Relaxed surfaces of Au5Ag3S4 (R-3m)

Miller indices refer to the conventional cell with roughly a = 13.6 Å, c = 9.2 Å. A slab's termination, or an adsorbate's site, needn't be the most stable one. Unless it was free, the lattice is the bulk crystal's, which may come from another functional.

A (10-11) slab (12 Ag, 20 Au and 16 S atoms), relaxed in r2SCAN with the first 18 atoms held:
48
Lattice="8.5843 0 0 -2.7646 8.1269 0 0 0 28.7028" pbc="T T F"
S 2.262 3.159 12.495
Au 3.069 0.978 12.598
Au -0.062 3.22 12.598
S 4.968 6.937 12.744
S 6.211 3.32 12.764
S 1.142 6.949 12.764
Ag 5.957 0.72 13.394
Ag -1.237 5.872 13.394
Au 0.145 0.203 14.351
Au 3.055 4.266 14.351
Ag 7.347 2.661 15.309
Ag 0.153 7.813 15.309
S 4.968 1.583 15.938
S -0.101 5.213 15.938
S 1.142 1.595 15.959
Au 6.173 5.312 16.105
Au 3.042 7.555 16.105
S 3.848 5.374 16.208
Ag 4.823 3.095 8.422
S 3.736 5.217 8.371
Ag 1.377 5.563 8.422
Au 5.078 7.091 8.584
Au 2.951 0.767 8.948
S 5.261 0.762 8.858
S 0.638 0.891 8.922
Au -0.225 3.041 8.948
S -0.973 5.226 8.858
Au 3.057 4.269 10.514
Au 5.819 1.996 10.832
Ag 5.844 5.086 10.821
Au 0.015 6.152 10.832
Ag 2.933 7.171 10.821
Au 0.071 0.099 11.054
Au 0.37 0.517 17.894
Ag 3.198 1.265 17.918
Au 6.027 2.498 17.854
Ag 0.168 3.436 17.918
Au 0.424 6.51 17.854
Au 2.96 4.133 17.978
S 6.919 3.358 19.896
Au 6.23 5.586 19.882
S 0.951 7.632 19.896
Au 3.282 7.697 19.882
S 2.236 3.123 20.032
S 5.594 7.812 19.982
Ag 4.659 2.234 20.307
Ag 0.614 5.13 20.307
Au 3.604 5.033 20.52

A (10-11) slab (24 Ag, 40 Au and 32 S atoms), relaxed in r2SCAN:
96
Lattice="9.9958 0 0 0 13.9587 0 0 0 28.7028" pbc="T T F"
Au 8.864 6.979 8.159
Ag 5.2 1.862 8.316
S 1.296 6.979 8.256
Ag 5.2 12.097 8.316
Ag 1.032 4.379 8.5
Ag 1.032 9.58 8.5
S 6.702 0 8.563
S 3.705 3.755 8.695
Au 3.568 6.979 8.738
S 3.705 10.203 8.695
S 0.97 0 8.822
S 8.67 3.373 8.811
S 8.67 10.586 8.811
Au 2.34 1.855 8.91
Au 2.34 12.104 8.91
Au 7.174 5.104 9.111
Au 7.174 8.854 9.111
S 5.819 6.979 9.362
Au 5.311 0 10.49
Au 0.402 6.979 10.488
Ag 7.483 1.827 10.586
Ag 7.483 12.131 10.586
Au 4.99 3.586 10.694
Au 4.99 10.373 10.694
Au 9.776 0 10.804
Au 9.851 3.458 10.862
Ag 2.6 5.177 10.938
Ag 2.6 8.782 10.938
Au 9.851 10.501 10.862
Au 4.81 6.979 11.475
S 3.937 0 12.358
Au 2.611 1.924 12.451
Au 7.678 5.109 12.503
S 9.081 6.979 12.452
Au 7.678 8.85 12.503
Au 2.611 12.035 12.451
S 6.277 3.261 12.65
S 6.277 10.697 12.65
S 8.38 0 12.686
S 1.271 3.803 12.705
S 1.271 10.156 12.705
S 3.341 6.979 13.261
Ag 8.882 2.508 13.461
Ag 4.07 4.414 13.495
Ag 4.07 9.544 13.495
Ag 8.882 11.45 13.461
Au 0.273 0 14.052
Au 5.187 0 14.298
Au 0.31 6.979 14.404
Au 5.224 6.979 14.651
Ag 1.427 2.565 15.208
Ag 6.61 4.471 15.242
Ag 6.61 9.488 15.242
Ag 1.427 11.394 15.208
S 2.156 0 15.442
S 4.225 3.177 15.998
S 7.113 6.979 16.016
S 4.225 10.782 15.998
S 9.215 3.718 16.053
S 9.215 10.241 16.053
Au 7.814 1.87 16.2
Au 7.814 12.088 16.2
S 6.411 0 16.25
Au 2.886 5.055 16.252
S 1.56 6.979 16.345
Au 2.886 8.903 16.252
Au 0.687 0 17.228
Ag 2.897 1.803 17.764
Au 5.642 3.521 17.841
Au 5.642 10.437 17.841
Ag 2.897 12.156 17.764
Au 5.717 6.979 17.899
Au 0.507 3.393 18.009
Au 0.507 10.565 18.009
Ag 8.009 5.152 18.117
Ag 8.009 8.807 18.117
Au 5.095 0 18.215
Au 0.186 6.979 18.213
S 9.674 0 19.341
Au 8.318 1.875 19.592
Au 8.318 12.084 19.592
Au 3.157 5.124 19.793
Au 3.157 8.834 19.793
S 6.823 3.606 19.892
S 4.527 6.979 19.88
S 6.823 10.352 19.892
Au 1.929 0 19.965
S 1.792 3.224 20.007
S 1.792 10.735 20.007
S 8.791 6.979 20.14
Ag 4.465 2.601 20.203
Ag 4.465 11.358 20.203
S 4.2 0 20.447
Ag 0.297 5.118 20.387
Ag 0.297 8.841 20.387
Au 6.628 0 20.543

A (10-11) slab (12 Ag, 20 Au and 16 S atoms), relaxed in r2SCAN with the first 18 atoms held:
48
Lattice="8.5843 0 0 -2.7646 8.1269 0 0 0 27.7451" pbc="T T F"
S 2.262 3.159 12.495
Au 3.069 0.978 12.598
Au -0.062 3.22 12.598
S 4.968 6.937 12.744
S 6.211 3.32 12.764
S 1.142 6.949 12.764
Ag 5.957 0.72 13.394
Ag -1.237 5.872 13.394
Au 0.145 0.203 14.351
Au 3.055 4.266 14.351
Ag 7.347 2.661 15.309
Ag 0.153 7.813 15.309
S 4.968 1.583 15.938
S -0.101 5.213 15.938
S 1.142 1.595 15.959
Au 6.173 5.312 16.105
Au 3.042 7.555 16.105
S 3.848 5.374 16.208
Au 2.387 3.333 8.008
Ag 5.323 3.265 8.402
Ag 1.377 6.091 8.402
S 3.786 5.288 8.477
Au 5.135 7.17 8.452
Au 2.991 0.772 8.807
S 5.302 0.786 8.805
Au -0.232 3.08 8.807
S -0.963 5.273 8.805
S 0.651 0.909 8.896
Au 3.105 4.336 10.622
Au 5.768 1.994 10.848
Au 0.03 6.103 10.848
Ag 5.886 5.119 10.869
Ag 2.95 7.22 10.869
Au 0.062 0.086 11.034
Au 0.325 0.454 17.818
Au 6.098 2.246 17.928
Au 0.162 6.496 17.928
Ag 3.254 1.277 18.013
Ag 0.161 3.492 18.013
Au 2.999 4.188 18.037
Au 6.212 5.379 19.639
Au 3.092 7.613 19.639
S 5.397 7.537 19.725
S 2.156 3.01 19.915
S 6.961 3.185 19.923
S 0.774 7.616 19.923
Ag 4.544 3.091 20.218
Ag 1.463 5.298 20.218
